Relaxed structures from a DFT study of Hf on Ti's site in TiO2 (P42/mnm)

They can include metastable forms, forms that only their symmetry keeps from distorting, and reference structures, such as a clean host or a free molecule. Many lattices were held, and may come from another functional. Learned potentials proposed many of the starting structures, and made any amorphous part.

A supercell with the defect (1 Hf, 96 O and 47 Ti atoms), relaxed in r2SCAN:
144
Lattice="0 9.1924 8.8595 9.1924 0 -8.8595 0 9.1924 -8.8595" pbc="T T T"
O 7.786 7.786 -14.759
O 8.298 5.5 -13.29
Ti 6.904 6.901 -13.279
O 5.5 8.298 -13.29
O 8.29 10.094 -13.257
Ti 9.189 4.593 -11.812
O 7.792 7.792 -11.804
Ti 4.598 9.19 -11.813
Ti 9.191 9.19 -11.78
O 5.992 10.593 -11.808
O 7.792 12.393 -11.809
O 8.291 5.491 -10.331
Ti 6.889 6.889 -10.33
O 5.491 8.291 -10.331
O 3.7 10.096 -10.34
O 8.292 10.093 -10.327
Ti 6.895 11.507 -10.338
O 5.495 12.889 -10.339
O 8.288 14.685 -10.341
O 7.806 3.177 -8.86
Ti 4.597 4.596 -8.858
Ti 9.184 4.588 -8.858
O 5.992 5.993 -8.86
O 3.178 7.807 -8.859
O 7.791 7.791 -8.859
Ti 4.601 9.204 -8.859
O 5.991 10.594 -8.86
O 7.791 12.394 -8.859
Ti 6.883 2.282 -7.374
O 5.494 3.697 -7.385
O 3.699 5.494 -7.384
O 8.29 5.49 -7.387
Ti 2.3 6.889 -7.367
Ti 6.891 6.895 -7.383
O 5.491 8.291 -7.387
O 3.7 10.097 -7.378
O 8.292 10.094 -7.392
Ti 2.326 11.526 -7.372
Ti 6.886 11.498 -7.384
O 5.496 12.89 -7.38
O 8.289 14.685 -7.378
Ti 6.878 16.078 -7.362
O 8.267 0.924 -7.278
O 0.926 8.267 -7.278
O 5.977 1.41 -5.893
O 3.199 3.198 -5.909
O 7.781 3.212 -5.894
Ti 4.598 4.591 -5.912
Ti 9.175 4.584 -5.903
O 1.412 5.978 -5.893
O 5.994 5.993 -5.91
O 3.214 7.781 -5.892
O 7.792 7.792 -5.914
Ti 4.59 9.19 -5.906
O 1.407 10.599 -5.9
O 5.992 10.594 -5.911
O 3.204 12.397 -5.894
O 7.791 12.393 -5.911
Ti 4.6 13.794 -5.9
O 5.989 15.182 -5.895
Ti 0.016 9.201 -5.835
O 8.289 10.095 -4.464
Ti 6.888 2.305 -4.419
O 5.493 3.698 -4.429
O 3.7 5.492 -4.429
O 8.297 5.499 -4.429
Ti 2.312 6.886 -4.415
Ti 6.895 6.898 -4.435
O 0.903 8.289 -4.396
O 5.499 8.298 -4.429
O 3.692 10.087 -4.43
Ti 2.293 11.487 -4.419
Ti 6.882 11.505 -4.441
O 0.894 12.885 -4.43
O 5.492 12.892 -4.43
O 3.699 14.686 -4.431
Ti 2.304 16.082 -4.436
O 3.203 3.203 -2.965
Ti 4.59 4.589 -2.959
O 5.988 5.988 -2.966
O 7.785 7.785 -2.96
Ti 4.602 9.199 -2.954
Ti 9.174 9.183 -3.024
O 5.978 10.604 -2.967
O 3.199 12.391 -2.95
O 7.781 12.407 -2.966
Ti 0.015 13.802 -2.953
O 1.411 15.171 -2.966
O 5.993 15.186 -2.951
O 3.214 16.974 -2.967
O 1.401 5.991 -2.949
O 3.201 7.791 -2.948
O 1.4 10.592 -2.945
Ti 4.591 13.794 -2.946
O 8.266 10.117 -1.582
O 0.925 17.46 -1.582
Ti 2.315 2.315 -1.491
O 0.903 3.699 -1.48
O 3.697 5.494 -1.48
Ti 2.304 6.884 -1.471
Ti 6.862 6.861 -1.483
O 0.9 8.29 -1.467
O 5.492 8.288 -1.481
O 3.701 10.093 -1.472
Ti 2.298 11.492 -1.471
Ti 6.889 11.495 -1.489
O 0.902 12.894 -1.472
O 5.493 12.891 -1.476
O 3.698 14.687 -1.475
Ti 2.306 16.098 -1.48
Hf 0.001 0 -0.001
O 1.448 1.448 0.001
O 3.213 3.214 0
Ti 4.598 4.597 0.001
O 1.401 5.99 0
O 5.979 5.978 0
O 7.745 7.744 -0.001
O 3.201 7.789 0
Ti 0.001 9.193 0
Ti 4.587 9.18 0
O 1.401 10.593 0
O 6.013 10.577 -0.001
O 3.2 12.392 0
Ti 0.001 13.794 0.002
O 1.386 15.207 0
O 0.903 3.699 1.481
O 3.697 5.495 1.479
Ti 2.294 6.874 1.481
O 0.9 8.291 1.467
O 5.492 8.289 1.481
O 3.7 10.093 1.472
Ti 2.306 11.497 1.476
O 0.901 12.894 1.472
O 1.4 5.991 2.949
O 3.2 7.791 2.948
Ti 0 9.193 2.922
O 1.4 10.592 2.944
Ti 4.591 9.193 2.957
Ti 0.004 13.794 2.954
O 0.902 8.29 4.397
O 3.692 10.086 4.43
Ti 2.283 11.479 4.426
O 0.894 12.884 4.431
O 1.406 10.598 5.9
